Relaxed structures from a DFT study of these cases:
- the reaction Mn* + Cl* + CH4(g) → Mn(CH3)* + HCl(g) at a top Mn atom (originally bonded to 5 Cl) on MnCl2(10-14)
- the reaction Mn(CH3)* + Cl* → Mn vacancy + MnCl(CH3)(g) at a top Mn atom (originally bonded to 5 Cl) on MnCl2(10-14)
- the reaction Mn* + 2 Cl* → Mn vacancy + MnCl2(g) at a top Mn atom (originally bonded to 5 Cl) on MnCl2(10-14)
- the reaction Mn* + 2 Cl* + CH4(g) → Mn vacancy + MnCl(CH3)(g) + HCl(g) at a top Mn atom (originally bonded to 5 Cl) on MnCl2(10-14)
- the etch reaction MnCl2(s) + CH4(g) → MnCl(CH3)(g) + HCl(g) of bulk MnCl2 (R-3m)
- a top Mn atom (originally bonded to 5 Cl) carrying 1 CH3 (the surface has 1 Cl fewer) on MnCl2(10-14)

They can include metastable forms and reference structures, such as a clean host or a free molecule. Learned potentials proposed many of the starting structures, and made any amorphous part.

A slab (1 C, 47 Cl, 3 H and 24 Mn atoms, net moment 120 μB), relaxed in r2SCAN+rVV10 with the first 18 atoms held:
75
Lattice="13.1473 0 0 5.2802 12.0403 0 0 0 27.5" pbc="T T F"
Cl 13.055 0.14 6
Cl 2.979 2.147 6
Cl 6.051 4.154 6
Cl 9.121 6.161 6
Cl 12.193 8.168 6
Cl 15.264 10.174 6
Cl 8.175 0.903 6.336
Cl 11.246 2.909 6.336
Cl 14.317 4.916 6.336
Cl 4.241 6.923 6.336
Cl 7.312 8.93 6.336
Cl 10.383 10.937 6.336
Mn 10.707 0.38 6.488
Mn 13.779 2.386 6.488
Mn 3.703 4.393 6.488
Mn 6.774 6.4 6.488
Mn 9.845 8.407 6.488
Mn 12.916 10.414 6.488
Mn 8.019 1.14 8.837
Mn 11.09 3.146 8.828
Mn 14.16 5.157 8.825
Mn 4.089 7.16 8.839
Mn 7.158 9.157 8.832
Mn 10.239 11.166 8.834
Cl 10.528 0.663 8.925
Cl 5.543 1.567 8.904
Cl 13.592 2.671 8.923
Cl 8.613 3.585 8.893
Cl 3.514 4.674 8.925
Cl 11.68 5.595 8.88
Cl 6.591 6.674 8.924
Cl 14.757 7.599 8.89
Cl 9.665 8.681 8.923
Cl 4.689 9.602 8.908
Cl 12.739 10.693 8.925
Cl 7.759 11.599 8.882
Cl 13.091 0.143 11.379
Cl 7.968 1.227 11.401
Cl 2.964 2.116 11.373
Cl 11.031 3.249 11.394
Cl 6.036 4.142 11.39
Cl 14.091 5.251 11.391
Mn 11.609 5.707 11.438
Cl 9.107 6.161 11.381
Cl 4.025 7.24 11.401
Cl 12.197 8.181 11.381
Cl 7.113 9.241 11.404
Cl 15.28 10.183 11.39
Cl 10.178 11.244 11.404
Mn 7.711 11.673 11.443
Mn 5.481 1.651 11.488
Mn 8.537 3.673 11.461
Mn 14.705 7.706 11.459
Mn 4.636 9.688 11.495
Mn 13.043 0.615 13.795
Mn 2.586 2.353 13.795
H 13.935 3.692 13.831
Mn 5.831 4.344 13.838
Mn 8.929 6.406 13.824
Mn 12.055 8.441 13.827
Mn 15.188 10.454 13.841
Cl 5.331 1.86 13.949
H 12.524 2.798 13.901
Cl 11.489 5.89 13.939
Cl 14.565 7.882 13.947
Cl 4.502 9.898 13.948
Cl 8.425 3.876 13.951
Cl 7.583 11.87 13.984
C 13.566 2.744 14.255
Cl 6.574 6.591 14.33
Cl 9.699 8.64 14.332
Cl 12.832 10.673 14.337
Cl 10.678 0.659 14.36
Cl 3.467 4.548 14.357
H 13.507 2.912 15.337

A slab (1 C, 47 Cl, 3 H and 24 Mn atoms, net moment 120 μB), relaxed in r2SCAN+rVV10 with the first 18 atoms held:
75
Lattice="13.1473 0 0 5.2802 12.0403 0 0 0 27.5" pbc="T T F"
Cl 13.055 0.14 6
Cl 2.979 2.147 6
Cl 6.051 4.154 6
Cl 9.121 6.161 6
Cl 12.193 8.168 6
Cl 15.264 10.174 6
Cl 8.175 0.903 6.336
Cl 11.246 2.909 6.336
Cl 14.317 4.916 6.336
Cl 4.241 6.923 6.336
Cl 7.312 8.93 6.336
Cl 10.383 10.937 6.336
Mn 10.707 0.38 6.488
Mn 13.779 2.386 6.488
Mn 3.703 4.393 6.488
Mn 6.774 6.4 6.488
Mn 9.845 8.407 6.488
Mn 12.916 10.414 6.488
Mn 8.019 1.136 8.837
Mn 11.093 3.144 8.83
Mn 14.165 5.156 8.826
Mn 4.093 7.156 8.84
Mn 7.16 9.156 8.83
Mn 10.241 11.162 8.832
Cl 10.528 0.662 8.927
Cl 5.544 1.565 8.906
Cl 13.596 2.672 8.924
Cl 8.616 3.581 8.891
Cl 3.517 4.67 8.926
Cl 11.684 5.594 8.882
Cl 6.594 6.67 8.925
Cl 14.762 7.598 8.893
Cl 9.667 8.677 8.924
Cl 4.688 9.598 8.906
Cl 12.743 10.689 8.925
Cl 7.764 11.595 8.885
Cl 13.096 0.142 11.373
Cl 7.97 1.229 11.4
Cl 2.966 2.112 11.371
Cl 11.032 3.25 11.396
Cl 6.034 4.137 11.386
Cl 14.094 5.251 11.393
Mn 11.609 5.708 11.437
Cl 9.111 6.163 11.377
Cl 4.031 7.242 11.401
Cl 12.202 8.181 11.38
Cl 7.115 9.234 11.4
Cl 15.285 10.185 11.388
Cl 10.185 11.237 11.402
Mn 7.719 11.663 11.449
Mn 5.481 1.648 11.485
Mn 8.539 3.677 11.457
Mn 14.711 7.704 11.46
Mn 4.638 9.693 11.487
Mn 13.039 0.6 13.79
Mn 2.57 2.352 13.786
Mn 5.829 4.343 13.834
Mn 8.93 6.4 13.82
Mn 12.056 8.439 13.822
Mn 15.186 10.456 13.835
Cl 5.327 1.859 13.946
H 12.525 2.775 13.905
H 13.916 3.706 13.89
Cl 8.424 3.874 13.949
Cl 11.49 5.888 13.941
Cl 4.507 9.91 13.949
Cl 14.568 7.888 13.951
Cl 7.583 11.866 13.978
Cl 10.671 0.663 14.349
C 13.564 2.735 14.274
Cl 3.462 4.547 14.343
Cl 6.575 6.591 14.326
Cl 9.699 8.635 14.329
Cl 12.828 10.674 14.331
H 13.489 2.865 15.36

A slab (1 C, 47 Cl, 3 H and 24 Mn atoms, net moment 120 μB), relaxed in r2SCAN+rVV10 with the first 18 atoms held:
75
Lattice="13.1473 0 0 5.2802 12.0403 0 0 0 27.5" pbc="T T F"
Cl 13.055 0.14 6
Cl 2.979 2.147 6
Cl 6.051 4.154 6
Cl 9.121 6.161 6
Cl 12.193 8.168 6
Cl 15.264 10.174 6
Cl 8.175 0.903 6.336
Cl 11.246 2.909 6.336
Cl 14.317 4.916 6.336
Cl 4.241 6.923 6.336
Cl 7.312 8.93 6.336
Cl 10.383 10.937 6.336
Mn 10.707 0.38 6.488
Mn 13.779 2.386 6.488
Mn 3.703 4.393 6.488
Mn 6.774 6.4 6.488
Mn 9.845 8.407 6.488
Mn 12.916 10.414 6.488
Mn 8.023 1.134 8.831
Mn 11.099 3.135 8.831
Mn 14.162 5.147 8.82
Mn 4.093 7.168 8.83
Mn 7.152 9.182 8.843
Mn 10.217 11.174 8.842
Cl 10.525 0.654 8.927
Cl 5.551 1.575 8.892
Cl 13.596 2.659 8.923
Cl 8.622 3.58 8.88
Cl 3.52 4.674 8.919
Cl 11.679 5.581 8.881
Cl 6.598 6.69 8.923
Cl 14.753 7.594 8.865
Cl 9.658 8.693 8.926
Cl 4.682 9.608 8.917
Cl 12.726 10.695 8.928
Cl 7.751 11.62 8.908
Cl 13.052 0.13 11.394
Cl 7.971 1.233 11.404
Cl 3.002 2.169 11.364
Cl 11.033 3.225 11.407
Mn 8.557 3.686 11.432
Cl 6.069 4.161 11.37
Cl 14.096 5.225 11.372
Mn 11.628 5.676 11.441
Cl 9.132 6.166 11.358
Cl 4.023 7.224 11.375
Mn 14.701 7.658 11.416
Cl 12.194 8.161 11.369
Cl 7.111 9.272 11.422
Cl 15.245 10.142 11.395
Cl 10.153 11.277 11.422
Mn 5.489 1.67 11.456
Mn 4.633 9.686 11.51
Mn 7.666 11.728 11.499
H 10.297 0.262 13.386
Mn 12.841 0.747 13.825
Mn 2.857 2.512 13.801
Mn 5.944 4.437 13.815
Mn 8.982 6.469 13.794
Mn 12.045 8.423 13.811
Cl 8.441 3.891 13.94
Cl 11.458 5.897 13.948
Cl 14.516 7.756 13.93
Mn 15.172 10.223 13.855
Cl 2.169 0.025 13.993
Cl 5.357 1.904 13.952
Cl 4.399 9.714 13.959
Cl 13.698 2.969 14.228
C 10.811 0.551 14.324
Cl 3.632 4.735 14.338
Cl 6.665 6.686 14.326
Cl 9.714 8.721 14.288
Cl 12.878 10.625 14.401
H 10.28 1.45 14.65
H 15.95 11.857 15.138

A slab (1 C, 47 Cl, 3 H and 24 Mn atoms, net moment 120 μB), relaxed in r2SCAN+rVV10 with the first 18 atoms held:
75
Lattice="13.1473 0 0 5.2802 12.0403 0 0 0 27.5" pbc="T T F"
Cl 13.055 0.14 6
Cl 2.979 2.147 6
Cl 6.051 4.154 6
Cl 9.121 6.161 6
Cl 12.193 8.168 6
Cl 15.264 10.174 6
Cl 8.175 0.903 6.336
Cl 11.246 2.909 6.336
Cl 14.317 4.916 6.336
Cl 4.241 6.923 6.336
Cl 7.312 8.93 6.336
Cl 10.383 10.937 6.336
Mn 10.707 0.38 6.488
Mn 13.779 2.386 6.488
Mn 3.703 4.393 6.488
Mn 6.774 6.4 6.488
Mn 9.845 8.407 6.488
Mn 12.916 10.414 6.488
Mn 8.015 1.144 8.823
Mn 11.093 3.147 8.833
Mn 14.165 5.154 8.837
Mn 4.093 7.152 8.833
Mn 7.164 9.161 8.837
Mn 10.227 11.173 8.838
Cl 10.52 0.665 8.924
Cl 5.541 1.578 8.891
Cl 13.595 2.666 8.926
Cl 8.615 3.59 8.883
Cl 3.521 4.67 8.925
Cl 11.688 5.589 8.9
Cl 6.596 6.673 8.925
Cl 14.765 7.595 8.903
Cl 9.668 8.685 8.925
Cl 4.689 9.593 8.888
Cl 12.735 10.698 8.925
Cl 7.751 11.603 8.909
Cl 13.035 0.109 11.373
Cl 7.957 1.244 11.387
Cl 2.97 2.139 11.381
Cl 11.022 3.235 11.402
Mn 8.541 3.705 11.435
Cl 6.04 4.155 11.38
Cl 14.107 5.237 11.403
Cl 9.131 6.174 11.38
Cl 4.04 7.23 11.402
Cl 12.212 8.172 11.387
Cl 7.114 9.238 11.404
Mn 4.646 9.663 11.449
Cl 15.3 10.176 11.37
Cl 10.176 11.262 11.401
Mn 5.468 1.665 11.459
Mn 11.638 5.683 11.468
Mn 14.714 7.685 11.479
Mn 7.686 11.691 11.495
H 9.527 0.808 13.705
Mn 12.619 0.365 13.784
Mn 2.753 2.341 13.827
Mn 5.858 4.396 13.824
Mn 8.976 6.444 13.822
Mn 12.101 8.458 13.832
Mn 15.238 10.597 13.79
Cl 5.354 1.871 13.947
Cl 8.419 3.888 13.941
Cl 14.58 7.908 13.944
Cl 11.492 5.891 13.957
Cl 4.517 9.861 13.976
Cl 7.536 11.905 13.95
H 10.869 1.705 14.17
C 10.457 0.689 14.284
Cl 13.538 2.561 14.319
Cl 3.502 4.586 14.327
Cl 6.621 6.634 14.329
Cl 9.746 8.679 14.326
Cl 12.876 10.703 14.338
H 10.161 0.645 15.339

A molecule (1 C, 1 Cl, 3 H and 1 Mn atoms, net moment 5 μB), relaxed in r2SCAN+rVV10:
6
pbc="F F F"
Mn 0.379 0.997 0.512
Cl 1.087 2.845 1.471
C -0.269 -0.705 -0.365
H 0.485 -1.497 -0.316
H -1.173 -1.088 0.119
H -0.508 -0.551 -1.422
